Relaxed structures: In0.5Ga0.5As/In0.5Al0.3125Ga0.1875As0.3125P0.6875 on InP(001)

Each layer is strained to the substrate's lattice, and an alloy is one quasirandom cell.

Bulk In0.5Al0.3125Ga0.1875As0.3125P0.6875, strained in its (001) plane (5 Al, 5 As, 3 Ga, 8 In and 11 P atoms), relaxed in r2SCAN+rVV10:
32
Lattice="8.3226 0 0 0 8.3226 0 0 0 11.1114" pbc="T T T"
In 0.034 0.005 0.781
Ga 0.096 4.15 0.75
Al 4.081 4.185 0.794
Al 4.126 8.285 0.837
As 6.256 4.267 2.009
P 2.08 4.151 2.125
P 6.141 8.22 2.122
P 2.182 0.003 2.225
Al 2.108 2.11 3.449
Ga 2.104 6.205 3.423
In 6.203 2.08 3.477
Al 6.219 6.252 3.457
P 0.012 6.241 4.636
P 0.12 2.081 4.744
P 4.149 6.131 4.747
P 4.027 2.194 4.859
In 0.089 8.284 6.15
In 0.037 4.198 6.17
Al 4.122 4.192 6.179
In 4.083 8.293 6.161
P 6.134 4.157 7.477
As 6.254 0.017 7.605
P 2.187 4.266 7.599
P 2.079 8.221 7.72
In 2.082 2.113 9.038
Ga 2.115 6.211 8.997
In 6.199 6.166 9.04
In 6.242 2.171 9.08
As 0.114 6.134 10.416
P 0.017 2.19 10.53
As 4.036 6.24 10.536
As 4.146 2.072 10.65

A superlattice of the two layers (9 Al, 30 As, 17 Ga, 22 In and 18 P atoms), relaxed in r2SCAN:
96
Lattice="8.3226 0 0 0 8.3226 0 0 0 34.224" pbc="T T T"
Ga 0.003 4.199 0.573
Ga 4.155 4.194 0.61
Ga 4.15 8.285 0.621
In 0.011 8.298 0.661
As 2.073 4.192 1.949
As 6.244 4.241 1.982
As 6.123 8.236 2.106
As 2.201 8.308 2.091
Ga 6.198 6.197 3.509
In 2.126 2.135 3.57
In 6.204 2.118 3.558
In 2.112 6.2 3.613
As 8.186 6.237 4.969
As 0 2.075 5.086
As 4.289 6.134 5.09
As 4.17 2.193 5.211
Ga 4.21 4.202 6.623
In 8.28 4.195 6.61
In 4.204 8.288 6.62
In 8.271 8.279 6.614
As 2.186 4.267 8.033
As 2.075 8.21 8.146
As 6.14 4.163 8.156
As 6.24 0.005 8.271
In 2.114 2.111 9.561
Ga 6.202 2.12 9.585
Ga 2.119 6.202 9.553
Ga 6.211 6.21 9.57
As 0.001 6.13 10.883
As 8.214 2.195 10.987
As 4.167 6.239 10.991
As 4.266 2.073 11.097
Ga 4.193 4.19 12.405
Ga 8.279 4.198 12.413
Ga 4.21 8.282 12.435
In 8.277 8.29 12.39
As 2.087 4.153 13.711
As 2.17 0.014 13.791
As 6.22 4.266 13.85
As 6.157 8.21 13.955
In 2.114 6.222 15.309
In 2.121 2.105 15.355
In 6.2 2.11 15.381
Ga 6.196 6.202 15.399
As 8.258 6.163 16.776
As 0.01 2.157 16.898
As 4.214 6.233 16.897
As 4.15 2.071 17.019
Ga 0.049 4.198 18.262
Al 4.117 4.186 18.288
In 0.003 8.282 18.342
Al 4.157 8.279 18.336
P 2.083 4.177 19.605
As 6.245 4.256 19.576
P 6.124 8.224 19.696
P 2.196 8.306 19.727
Al 2.111 2.116 20.95
In 6.205 2.079 21.05
Ga 2.117 6.202 20.96
Al 6.209 6.248 21.019
P 0.019 6.239 22.186
P 0.139 2.082 22.288
P 4.145 6.128 22.317
P 4.011 2.197 22.406
In 0.044 4.197 23.732
Al 4.117 4.187 23.748
In 0.096 8.285 23.709
In 4.079 8.298 23.729
P 6.135 4.154 25.052
As 6.258 0.02 25.178
P 2.189 4.264 25.179
P 2.078 8.222 25.299
In 2.084 2.113 26.63
Ga 2.117 6.211 26.583
In 6.199 6.167 26.626
In 6.242 2.172 26.672
As 0.12 6.128 28.013
P 0.02 2.2 28.131
As 4.032 6.245 28.138
As 4.144 2.069 28.256
In 0.042 0.006 29.48
Ga 0.107 4.154 29.488
Al 4.076 4.188 29.513
Al 4.121 8.285 29.576
As 6.245 4.277 30.73
P 6.161 8.212 30.834
P 2.099 4.149 30.889
P 2.162 0.012 30.97
Al 2.109 2.103 32.236
In 6.212 2.079 32.177
Ga 2.099 6.219 32.188
Al 6.228 6.256 32.191
P 0.002 6.173 33.422
P 0.082 2.165 33.519
P 4.161 6.233 33.499
P 4.082 2.085 33.614
